Relaxed surfaces of Bi2Ti (Fddd)

Miller indices refer to the conventional cell with roughly a = 5.9 Å, b = 10.3 Å, c = 19.8 Å. A slab's termination, or an adsorbate's site, needn't be the most stable one. Unless it was free, the lattice is the bulk crystal's, which may come from another functional.

A (001) slab (16 Bi and 8 Ti atoms), relaxed in r2SCAN:
24
Lattice="5.7981 0 0 0 10.2406 0 0 0 24.5206" pbc="T T F"
Bi 2.163 5.564 7.419
Bi 5.085 7.237 7.419
Bi 4.95 3.804 8.62
Bi 2.297 8.997 8.62
Bi 0.725 1.28 9.879
Ti 3.624 1.28 9.925
Ti 2.118 3.88 9.878
Ti 0.725 6.4 9.923
Ti 5.129 8.921 9.878
Bi 3.624 6.4 10.4
Bi 3.511 3.045 12.25
Bi 0.612 4.636 12.27
Bi 0.837 8.165 12.27
Bi 3.736 9.756 12.25
Bi 0.725 1.28 14.12
Ti 3.624 1.28 14.597
Ti 5.017 3.8 14.642
Ti 0.725 6.4 14.595
Bi 3.624 6.4 14.642
Ti 2.23 9 14.642
Bi 2.051 3.876 15.901
Bi 5.196 8.924 15.901
Bi 2.186 0.443 17.101
Bi 5.062 2.117 17.101

A (001) slab with H added as an adsorbate (32 Bi, 1 H and 16 Ti atoms), relaxed in r2SCAN with the first 28 atoms held:
49
Lattice="-11.5961 0 0 -5.7981 -10.2406 0 0 0 24.5206" pbc="T T F"
Bi -9.433 -4.677 6.169
Bi -3.635 -4.677 6.169
Bi -12.31 -3.003 6.169
Bi -6.512 -3.003 6.169
Bi -12.444 -6.436 7.37
Bi -6.646 -6.436 7.37
Bi -9.299 -1.244 7.37
Bi -3.501 -1.244 7.37
Bi -10.871 -8.96 8.629
Bi -5.073 -8.96 8.629
Ti -9.478 -6.361 8.628
Ti -3.68 -6.361 8.628
Ti -12.265 -1.32 8.628
Ti -6.467 -1.32 8.628
Ti -13.77 -8.96 8.675
Ti -7.972 -8.96 8.675
Ti -10.871 -3.84 8.673
Ti -5.073 -3.84 8.673
Bi -7.972 -3.84 9.15
Bi -2.174 -3.84 9.15
Bi -13.883 -7.196 11
Bi -8.085 -7.196 11
Bi -10.984 -5.605 11.02
Bi -5.186 -5.605 11.02
Bi -10.759 -2.075 11.02
Bi -4.961 -2.075 11.02
Bi -7.86 -0.485 11
Bi -2.062 -0.485 11
Bi -5.069 -8.929 12.816
Bi -10.846 -8.965 12.911
Bi -8.078 -3.828 13.041
Ti -13.736 -8.991 13.344
Ti -10.924 -3.836 13.336
Ti -7.986 -8.972 13.359
Ti -12.36 -6.448 13.38
Ti -6.553 -6.374 13.424
Ti -5.137 -3.914 13.414
Ti -9.369 -1.216 13.393
Ti -3.572 -1.243 13.394
Bi -2.217 -3.875 13.473
H -6.049 -5.01 14.579
Bi -6.488 -1.451 14.626
Bi -12.209 -1.215 14.601
Bi -15.228 -6.569 14.682
Bi -9.548 -6.15 14.701
Bi -15.172 -9.766 15.852
Bi -9.46 -9.84 15.861
Bi -12.252 -8.122 15.853
Bi -6.639 -8.149 15.866

A (001) slab (32 Bi and 16 Ti atoms), relaxed in r2SCAN with the first 28 atoms held:
48
Lattice="-11.5961 0 0 -5.7981 -10.2406 0 0 0 24.5206" pbc="T T F"
Bi -9.433 -4.677 6.169
Bi -3.635 -4.677 6.169
Bi -12.31 -3.003 6.169
Bi -6.512 -3.003 6.169
Bi -12.444 -6.436 7.37
Bi -6.646 -6.436 7.37
Bi -9.299 -1.244 7.37
Bi -3.501 -1.244 7.37
Bi -10.871 -8.96 8.629
Bi -5.073 -8.96 8.629
Ti -9.478 -6.361 8.628
Ti -3.68 -6.361 8.628
Ti -12.265 -1.32 8.628
Ti -6.467 -1.32 8.628
Ti -13.77 -8.96 8.675
Ti -7.972 -8.96 8.675
Ti -10.871 -3.84 8.673
Ti -5.073 -3.84 8.673
Bi -7.972 -3.84 9.15
Bi -2.174 -3.84 9.15
Bi -13.883 -7.196 11
Bi -8.085 -7.196 11
Bi -10.984 -5.605 11.02
Bi -5.186 -5.605 11.02
Bi -10.759 -2.075 11.02
Bi -4.961 -2.075 11.02
Bi -7.86 -0.485 11
Bi -2.062 -0.485 11
Bi -10.873 -8.961 12.866
Bi -5.077 -8.966 12.882
Ti -13.773 -8.961 13.346
Ti -7.969 -8.955 13.344
Ti -12.378 -6.443 13.389
Ti -6.58 -6.439 13.39
Bi -13.769 -3.842 13.392
Ti -10.869 -3.838 13.353
Bi -7.971 -3.839 13.388
Ti -5.073 -3.846 13.352
Ti -9.364 -1.24 13.389
Ti -3.566 -1.238 13.391
Bi -9.536 -6.354 14.666
Bi -3.74 -6.356 14.665
Bi -12.196 -1.346 14.678
Bi -6.413 -1.312 14.652
Bi -9.383 -9.811 15.845
Bi -12.326 -8.134 15.842
Bi -15.217 -9.799 15.852
Bi -6.524 -8.113 15.853
